Relaxed structures from a DFT study of gaseous WCl5(AsH3); name: (arsine)pentachlorotungsten

They can include metastable forms and fragments. An ion may have rearranged or come apart. Learned potentials proposed many of the starting structures.

The neutral form of WCl5(AsH3) (1 As, 5 Cl, 3 H and 1 W atoms, doublet), relaxed in ωB97X-D3(BJ):
10
pbc="F F F"
W 0.882 0.068 -0.711
Cl 0.084 2.146 -1.356
Cl -0.787 -0.942 -1.923
Cl 1.554 -2.004 0.079
Cl 1.904 1.047 1.067
Cl 2.484 0.083 -2.309
As -1.124 -0.06 0.983
H -2.374 0.634 0.543
H -1.643 -1.438 1.249
H -0.979 0.466 2.379

The cation of WCl5(AsH3) (1 As, 5 Cl, 3 H and 1 W atoms, charge +1, singlet), relaxed in ωB97X-D3(BJ):
10
pbc="F F F"
W 0.901 0.06 -0.747
Cl -0.049 2.044 -1.226
Cl -0.674 -0.945 -2.018
Cl 1.357 -1.939 0.187
Cl 1.96 1.044 0.973
Cl 2.515 0.091 -2.247
As -1.133 -0.059 0.975
H -2.348 0.696 0.545
H -1.649 -1.442 1.201
H -0.882 0.448 2.358

The anion of WCl5(AsH3) (1 As, 5 Cl, 3 H and 1 W atoms, charge -1, triplet), relaxed in ωB97X-D3(BJ):
10
pbc="F F F"
W 0.823 0.07 -0.695
Cl -0.069 2.156 -1.353
Cl -0.712 -1.024 -2.132
Cl 1.469 -2.023 0.2
Cl 2.086 1.16 0.973
Cl 2.558 0.11 -2.295
As -1.12 -0.071 0.981
H -2.379 0.698 0.69
H -1.729 -1.424 1.216
H -0.927 0.348 2.414

The neutral form of WCl4(AsH3) (1 As, 4 Cl, 3 H and 1 W atoms, triplet), relaxed in ωB97X-D3(BJ):
9
pbc="F F F"
W -0.017 -0.688 -1.01
Cl -1.164 -2.143 0.306
Cl -1.12 1.092 -1.892
Cl -0.051 -1.981 -2.913
Cl 2.244 -0.585 -0.812
As 0.02 0.778 1.144
H 0.684 0.221 2.368
H 0.698 2.114 1.074
H -1.294 1.192 1.736

The cation of WCl4(AsH3) (1 As, 4 Cl, 3 H and 1 W atoms, charge +1, doublet), relaxed in ωB97X-D3(BJ):
9
pbc="F F F"
W -0.559 0.471 1.007
Cl 0.951 -0.713 2.098
Cl -2.229 -0.824 0.363
Cl -0.128 2.377 -0.036
Cl -1.552 1.416 2.762
As 0.657 -0.507 -1.152
H 2.07 -0.063 -1.354
H 0.771 -1.996 -1.23
H 0.019 -0.161 -2.458

The anion of WCl4(AsH3) (1 As, 4 Cl, 3 H and 1 W atoms, charge -1, quartet), relaxed in ωB97X-D3(BJ):
9
pbc="F F F"
W -0.005 -0.636 -1.063
Cl -1.183 -2.018 0.451
Cl -1.895 0.745 -1.648
Cl 0.399 -1.202 -3.306
Cl 2.202 -1.344 -0.389
As 0.101 0.807 1.032
H 0.777 0.243 2.251
H 0.794 2.149 1.013
H -1.191 1.255 1.659
